Relaxed structures: P-4m2 InGaP2(001) [zincblende (100)] on Cmc21 Ca3Ti2O7(100)

2 cells of InGaP2(001) on 1 of Ca3Ti2O7(100), with [110] along [010]; the film is strained by −3.5% and −4.2% in the plane and +3.8% along its normal. The learned potential PET-MAD placed the film on the substrate, for up to three pairs of terminations. DFT then relaxed up to 6 Å on each side of the interface, with the rest of the substrate held and the rest of the film rigid, and the same atoms of each slab alone.

The interface (12 Ca, 8 Ga, 8 In, 28 O, 16 P and 8 Ti atoms), relaxed in r2SCAN+rVV10:
80
Lattice="5.3996 0 0 0 5.4357 0 0 0 56" pbc="T T F"
O 3.705 0.065 7.447
O 1.698 2.784 7.447
Ca 1.457 0.459 7.659
Ca 3.951 3.181 7.659
O 5.151 1.801 9.07
O 0.252 4.52 9.071
Ti 4.054 0.261 9.303
Ti 1.35 2.978 9.301
O 2.455 1.294 9.604
O 2.946 4.013 9.605
Ca 1.363 0.009 11.266
O 4.432 0.291 11.251
Ca 4.04 2.73 11.266
O 0.969 3.008 11.251
O 2.491 1.343 12.875
O 2.909 4.061 12.875
Ti 4.052 0.228 13.17
Ti 1.348 2.946 13.17
O 5.189 1.768 13.407
O 0.211 4.486 13.407
Ca 1.393 0.407 14.882
Ca 4.006 3.125 14.882
O 3.713 0.103 15.076
O 1.687 2.821 15.076
O 1.013 0.103 17.109
O 4.387 2.821 17.109
Ca 4.093 0.407 17.303
Ca 1.306 3.125 17.303
O 2.489 1.768 18.777
O 2.911 4.486 18.777
Ti 1.352 0.228 19.015
Ti 4.048 2.946 19.015
O 5.191 1.343 19.31
O 0.209 4.061 19.31
Ca 1.338 2.74 20.945
O 3.665 3.012 20.923
Ca 4.069 5.416 20.928
O 1.748 0.287 20.957
O 5.157 1.276 22.536
O 0.235 4.05 22.587
Ti 1.314 0.259 22.811
Ti 4.046 2.964 22.919
O 2.43 1.792 23.128
O 2.904 4.499 23.159
Ca 3.95 0.47 24.622
Ca 1.293 3.199 24.623
O 4.48 2.704 24.657
O 1.016 0.135 24.854
Ga 0.817 0.584 26.691
P 2.193 2.261 27.288
P 4.497 4.701 27.333
In 0.656 3.456 28.929
In 3.395 0.78 29.004
P 4.699 2.175 30.591
P 1.961 4.871 30.559
Ga 0.628 0.802 31.926
Ga 3.328 3.52 31.926
P 1.974 2.165 33.281
P 4.674 4.883 33.281
In 3.325 0.806 34.889
In 0.625 3.524 34.889
P 4.678 2.163 36.496
P 1.978 4.881 36.496
Ga 0.628 0.802 37.852
Ga 3.328 3.52 37.852
P 1.974 2.165 39.207
P 4.674 4.883 39.207
In 3.325 0.806 40.816
In 0.625 3.524 40.816
P 4.678 2.163 42.423
P 1.978 4.881 42.423
Ga 0.628 0.802 43.779
Ga 3.328 3.52 43.779
P 1.979 2.166 45.122
P 4.671 4.882 45.121
In 3.328 0.807 46.745
In 0.627 3.523 46.74
P 4.865 1.98 48.435
P 1.792 5.068 48.434
Ga 3.324 3.52 48.556

The strained slab of P-4m2 InGaP2(001) [zincblende (100)] alone (8 Ga, 8 In and 16 P atoms), relaxed in r2SCAN+rVV10:
32
Lattice="5.3996 0 0 0 5.4357 0 0 0 34.56" pbc="T T F"
Ga 0.636 0.786 6.574
P 2.173 2.329 6.7
P 4.496 4.68 6.699
In 3.332 0.784 8.395
In 0.631 3.505 8.389
P 4.688 2.138 10.012
P 1.981 4.858 10.012
Ga 0.634 0.78 11.356
Ga 3.334 3.497 11.356
P 1.98 2.143 12.711
P 4.68 4.861 12.711
In 3.331 0.784 14.319
In 0.631 3.502 14.319
P 4.684 2.14 15.926
P 1.984 4.858 15.926
Ga 0.634 0.78 17.283
Ga 3.334 3.497 17.283
P 1.98 2.143 18.638
P 4.68 4.861 18.638
In 3.331 0.784 20.246
In 0.631 3.502 20.246
P 4.684 2.14 21.853
P 1.984 4.858 21.853
Ga 0.634 0.78 23.209
Ga 3.334 3.497 23.209
P 1.985 2.143 24.552
P 4.677 4.859 24.552
In 3.335 0.785 26.175
In 0.633 3.501 26.17
P 4.872 1.957 27.865
P 1.798 5.045 27.864
Ga 3.33 3.498 27.986

The interface (12 Ca, 8 Ga, 8 In, 28 O, 16 P and 8 Ti atoms), relaxed in r2SCAN+rVV10:
80
Lattice="5.3996 0 0 0 5.4357 0 0 0 56" pbc="T T F"
O 3.705 0.065 6.511
O 1.698 2.784 6.51
Ca 1.457 0.459 6.722
Ca 3.951 3.181 6.722
O 5.151 1.801 8.133
O 0.252 4.52 8.134
Ti 4.054 0.261 8.366
Ti 1.35 2.978 8.365
O 2.455 1.294 8.667
O 2.946 4.013 8.668
Ca 1.363 0.009 10.329
O 4.432 0.291 10.314
Ca 4.04 2.73 10.329
O 0.969 3.008 10.315
O 2.491 1.343 11.938
O 2.909 4.061 11.938
Ti 4.052 0.228 12.233
Ti 1.348 2.946 12.233
O 5.189 1.768 12.471
O 0.211 4.486 12.471
Ca 1.393 0.407 13.945
Ca 4.006 3.125 13.945
O 3.713 0.103 14.139
O 1.687 2.821 14.139
O 1.013 0.103 16.172
O 4.387 2.821 16.172
Ca 4.093 0.407 16.366
Ca 1.306 3.125 16.366
O 2.489 1.768 17.84
O 2.911 4.486 17.84
Ti 1.352 0.228 18.078
Ti 4.048 2.946 18.078
O 5.191 1.343 18.373
O 0.209 4.061 18.373
O 1.747 0.286 20.016
Ca 1.343 2.744 20.003
O 3.667 3.009 19.989
Ca 4.067 5.413 19.981
O 5.153 1.28 21.586
O 0.227 4.048 21.651
Ti 1.319 0.271 21.889
Ti 4.066 2.954 21.979
O 2.441 1.785 22.194
O 2.901 4.481 22.207
Ca 3.989 0.425 23.63
O 4.487 2.7 23.745
Ca 1.326 3.236 23.672
O 0.996 0.136 23.875
In 0.684 0.845 25.901
P 2.039 2.733 26.555
P 4.162 4.962 26.559
Ga 0.388 3.79 27.94
Ga 3.156 1.125 27.989
P 4.469 2.478 29.347
P 1.727 5.205 29.306
In 0.398 1.123 30.933
In 3.098 3.841 30.933
P 1.751 2.479 32.54
P 4.451 5.197 32.54
Ga 3.101 1.119 33.896
Ga 0.401 3.836 33.896
P 4.447 2.482 35.251
P 1.747 5.2 35.251
In 0.398 1.123 36.86
In 3.098 3.841 36.86
P 1.751 2.479 38.467
P 4.451 5.197 38.467
Ga 3.101 1.119 39.823
Ga 0.401 3.836 39.823
P 4.447 2.482 41.178
P 1.747 5.2 41.178
In 0.398 1.123 42.786
In 3.098 3.841 42.786
P 1.8 2.527 44.401
P 4.402 5.152 44.398
Ga 3.118 1.135 45.779
Ga 0.416 3.86 45.779
P 1.208 0.331 47.071
P 5.011 1.939 47.066
In 0.064 0.803 49.507

The strained slab of P-4m2 InGaP2(001) [zincblende (100)] alone (8 Ga, 8 In and 16 P atoms), relaxed in r2SCAN+rVV10:
32
Lattice="5.3996 0 0 0 5.4357 0 0 0 38.4" pbc="T T F"
In 0.424 1.087 7.494
P 2.068 2.737 7.926
P 4.179 4.875 7.926
Ga 3.123 1.088 9.359
Ga 0.423 3.806 9.354
P 4.482 2.439 10.728
P 1.762 5.173 10.728
In 0.421 1.087 12.336
In 3.121 3.805 12.336
P 1.774 2.443 13.942
P 4.473 5.161 13.942
Ga 3.124 1.083 15.299
Ga 0.424 3.8 15.299
P 4.47 2.446 16.654
P 1.77 5.164 16.654
In 0.421 1.087 18.262
In 3.121 3.805 18.262
P 1.774 2.443 19.869
P 4.473 5.161 19.869
Ga 3.124 1.083 21.226
Ga 0.424 3.8 21.226
P 4.47 2.446 22.581
P 1.77 5.164 22.581
In 0.421 1.087 24.189
In 3.121 3.805 24.189
P 1.822 2.491 25.804
P 4.424 5.117 25.801
Ga 3.14 1.099 27.182
Ga 0.438 3.825 27.181
P 1.231 0.295 28.474
P 5.034 1.903 28.469
In 0.087 0.767 30.909
